Relaxed surfaces of NiRhTe2Sb2 (P-1)

Miller indices refer to the conventional cell with roughly a = 6.6 Å, b = 6.3 Å, c = 6.6 Å, alpha = 90.2°, beta = 106.4°, gamma = 89.8°. A slab's termination, or an adsorbate's site, needn't be the most stable one. Unless it was free, the lattice is the bulk crystal's, which may come from another functional.

A (100) slab with C added as an adsorbate (1 C, 4 Ni, 4 Rh, 8 Sb and 8 Te atoms), relaxed in RPBE with the first 16 atoms held:
25
Lattice="6.4455 0 0 -0.059 6.7615 0 0 0 25.54" pbc="T T F"
Te 4.167 2.559 6.026
Te 5.599 5.881 6.019
Rh 3.315 0.169 6.798
Ni 6.398 3.539 6.847
Sb 0.893 1.121 7.333
Sb 2.333 4.471 7.313
Sb 4.166 0.208 9.208
Sb 5.531 3.556 9.219
Ni 0 1.192 9.888
Rh 3.202 4.57 9.899
Te 2.342 2.113 10.551
Te 0.786 5.53 10.609
Te 5.6 1.232 12.431
Te 4.045 4.648 12.489
Rh 3.184 2.191 13.141
Ni 6.387 5.57 13.152
Sb 0.806 3.208 13.823
Sb 2.269 6.533 13.911
Sb 5.604 5.524 15.636
Sb 4.06 2.187 15.713
C 5.965 3.32 15.712
Rh 3.266 6.414 16.322
Ni 1.035 2.541 16.4
Te 0.99 0.259 17.476
Te 2.772 4.079 17.466

A (100) slab with C added as an adsorbate (1 C, 4 Ni, 4 Rh, 8 Sb and 8 Te atoms), relaxed in RPBE with the first 16 atoms held:
25
Lattice="6.4455 0 0 -0.059 6.7615 0 0 0 25.54" pbc="T T F"
Te 4.167 2.559 6.026
Te 5.599 5.881 6.019
Rh 3.315 0.169 6.798
Ni 6.398 3.539 6.847
Sb 0.893 1.121 7.333
Sb 2.333 4.471 7.313
Sb 4.166 0.208 9.208
Sb 5.531 3.556 9.219
Ni 0 1.192 9.888
Rh 3.202 4.57 9.899
Te 2.342 2.113 10.551
Te 0.786 5.53 10.609
Te 5.6 1.232 12.431
Te 4.045 4.648 12.489
Rh 3.184 2.191 13.141
Ni 6.387 5.57 13.152
Sb 0.836 3.196 13.843
Sb 2.229 6.539 13.851
Sb 4.027 2.347 15.72
Sb 5.542 5.566 15.697
Ni 6.399 3.174 16.223
Rh 2.982 6.049 16.308
C 3.014 4.169 16.445
Te 0.858 0.883 17.021
Te 1.59 4.145 18.015

A (100) slab with C added as an adsorbate (1 C, 4 Ni, 4 Rh, 8 Sb and 8 Te atoms), relaxed in RPBE with the first 16 atoms held:
25
Lattice="6.4455 0 0 -0.059 6.7615 0 0 0 25.54" pbc="T T F"
Te 4.167 2.559 6.026
Te 5.599 5.881 6.019
Rh 3.315 0.169 6.798
Ni 6.398 3.539 6.847
Sb 0.893 1.121 7.333
Sb 2.333 4.471 7.313
Sb 4.166 0.208 9.208
Sb 5.531 3.556 9.219
Ni 0 1.192 9.888
Rh 3.202 4.57 9.899
Te 2.342 2.113 10.551
Te 0.786 5.53 10.609
Te 5.6 1.232 12.431
Te 4.045 4.648 12.489
Rh 3.184 2.191 13.141
Ni 6.387 5.57 13.152
Sb 2.24 6.551 13.848
Sb 0.846 3.179 13.875
Sb 4.121 2.193 15.682
Sb 5.555 5.711 15.689
C 6.373 2.526 15.845
Rh 3.124 6.566 16.289
Ni 0.814 4.016 16.516
Te 0.824 0.911 17.076
Te 3.041 4.2 17.613

A (100) slab with C added as an adsorbate (1 C, 4 Ni, 4 Rh, 8 Sb and 8 Te atoms), relaxed in RPBE with the first 16 atoms held:
25
Lattice="6.4455 0 0 -0.059 6.7615 0 0 0 25.54" pbc="T T F"
Te 4.167 2.559 6.026
Te 5.599 5.881 6.019
Rh 3.315 0.169 6.798
Ni 6.398 3.539 6.847
Sb 0.893 1.121 7.333
Sb 2.333 4.471 7.313
Sb 4.166 0.208 9.208
Sb 5.531 3.556 9.219
Ni 0 1.192 9.888
Rh 3.202 4.57 9.899
Te 2.342 2.113 10.551
Te 0.786 5.53 10.609
Te 5.6 1.232 12.431
Te 4.045 4.648 12.489
Rh 3.184 2.191 13.141
Ni 6.387 5.57 13.152
Sb 0.846 3.188 13.829
Sb 2.249 6.531 13.891
Sb 4.047 2.279 15.707
Sb 5.59 5.539 15.71
Ni 0.008 3.121 16.234
Rh 3.177 6.541 16.725
Te 0.702 0.786 17.185
Te 2.196 4.01 17.232
C 4.079 0.221 18.13

A (100) slab (4 Ni, 4 Rh, 8 Sb and 8 Te atoms), relaxed in RPBE with the first 16 atoms held:
24
Lattice="6.4455 0 0 -0.059 6.7615 0 0 0 25.54" pbc="T T F"
Te 4.167 2.559 6.026
Te 5.599 5.881 6.019
Rh 3.315 0.169 6.798
Ni 6.398 3.539 6.847
Sb 0.893 1.121 7.333
Sb 2.333 4.471 7.313
Sb 4.166 0.208 9.208
Sb 5.531 3.556 9.219
Ni 0 1.192 9.888
Rh 3.202 4.57 9.899
Te 2.342 2.113 10.551
Te 0.786 5.53 10.609
Te 5.6 1.232 12.431
Te 4.045 4.648 12.489
Rh 3.184 2.191 13.141
Ni 6.387 5.57 13.152
Sb 0.853 3.204 13.823
Sb 2.221 6.553 13.834
Sb 4.057 2.286 15.727
Sb 5.498 5.637 15.71
Ni -0.009 3.217 16.197
Rh 3.073 6.587 16.243
Te 0.794 0.875 17.029
Te 2.221 4.196 17.018

A (100) slab with CH3 added as an adsorbate (1 C, 3 H, 4 Ni, 4 Rh, 8 Sb and 8 Te atoms), relaxed in RPBE with the first 16 atoms held:
28
Lattice="6.4455 0 0 -0.059 6.7615 0 0 0 25.54" pbc="T T F"
Te 4.167 2.559 6.026
Te 5.599 5.881 6.019
Rh 3.315 0.169 6.798
Ni 6.398 3.539 6.847
Sb 0.893 1.121 7.333
Sb 2.333 4.471 7.313
Sb 4.166 0.208 9.208
Sb 5.531 3.556 9.219
Ni 0 1.192 9.888
Rh 3.202 4.57 9.899
Te 2.342 2.113 10.551
Te 0.786 5.53 10.609
Te 5.6 1.232 12.431
Te 4.045 4.648 12.489
Rh 3.184 2.191 13.141
Ni 6.387 5.57 13.152
Sb 0.863 3.201 13.821
Sb 2.239 6.532 13.888
Sb 4.027 2.286 15.712
Sb 5.485 5.634 15.718
Ni -0.025 3.216 16.181
Rh 3.113 6.595 16.404
Te 0.775 0.878 16.989
Te 2.192 4.152 17.081
C 3.822 0.063 18.48
H 4.256 1.057 18.639
H 4.504 6.06 18.744
H 2.883 6.705 19.125

A (100) slab with CH3 added as an adsorbate (1 C, 3 H, 4 Ni, 4 Rh, 8 Sb and 8 Te atoms), relaxed in RPBE with the first 16 atoms held:
28
Lattice="6.4455 0 0 -0.059 6.7615 0 0 0 25.54" pbc="T T F"
Te 4.167 2.559 6.026
Te 5.599 5.881 6.019
Rh 3.315 0.169 6.798
Ni 6.398 3.539 6.847
Sb 0.893 1.121 7.333
Sb 2.333 4.471 7.313
Sb 4.166 0.208 9.208
Sb 5.531 3.556 9.219
Ni 0 1.192 9.888
Rh 3.202 4.57 9.899
Te 2.342 2.113 10.551
Te 0.786 5.53 10.609
Te 5.6 1.232 12.431
Te 4.045 4.648 12.489
Rh 3.184 2.191 13.141
Ni 6.387 5.57 13.152
Sb 2.222 6.544 13.822
Sb 0.831 3.186 13.924
Sb 4.074 2.25 15.686
Sb 5.552 5.63 15.666
Rh 3.123 6.55 16.212
Ni 6.392 3.21 16.391
Te 2.291 4.16 16.978
Te 0.863 0.778 17.07
C 5.743 3.406 18.333
H 5.287 4.391 18.492
H 5.012 2.626 18.579
H 0.164 3.302 18.998

A (100) slab with CH3 added as an adsorbate (1 C, 3 H, 4 Ni, 4 Rh, 8 Sb and 8 Te atoms), relaxed in RPBE with the first 16 atoms held:
28
Lattice="6.4455 0 0 -0.059 6.7615 0 0 0 25.54" pbc="T T F"
Te 4.167 2.559 6.026
Te 5.599 5.881 6.019
Rh 3.315 0.169 6.798
Ni 6.398 3.539 6.847
Sb 0.893 1.121 7.333
Sb 2.333 4.471 7.313
Sb 4.166 0.208 9.208
Sb 5.531 3.556 9.219
Ni 0 1.192 9.888
Rh 3.202 4.57 9.899
Te 2.342 2.113 10.551
Te 0.786 5.53 10.609
Te 5.6 1.232 12.431
Te 4.045 4.648 12.489
Rh 3.184 2.191 13.141
Ni 6.387 5.57 13.152
Sb 0.831 3.188 13.792
Sb 2.23 6.551 13.845
Sb 4.133 2.187 15.701
Sb 5.51 5.593 15.723
Ni 0.007 3.145 16.222
Rh 3.102 6.56 16.29
Te 2.235 4.147 16.95
Te 0.806 0.813 17.115
C 2.56 3.917 19.114
H 3.625 4.09 19.3
H 2.263 2.903 19.396
H 1.943 4.671 19.613
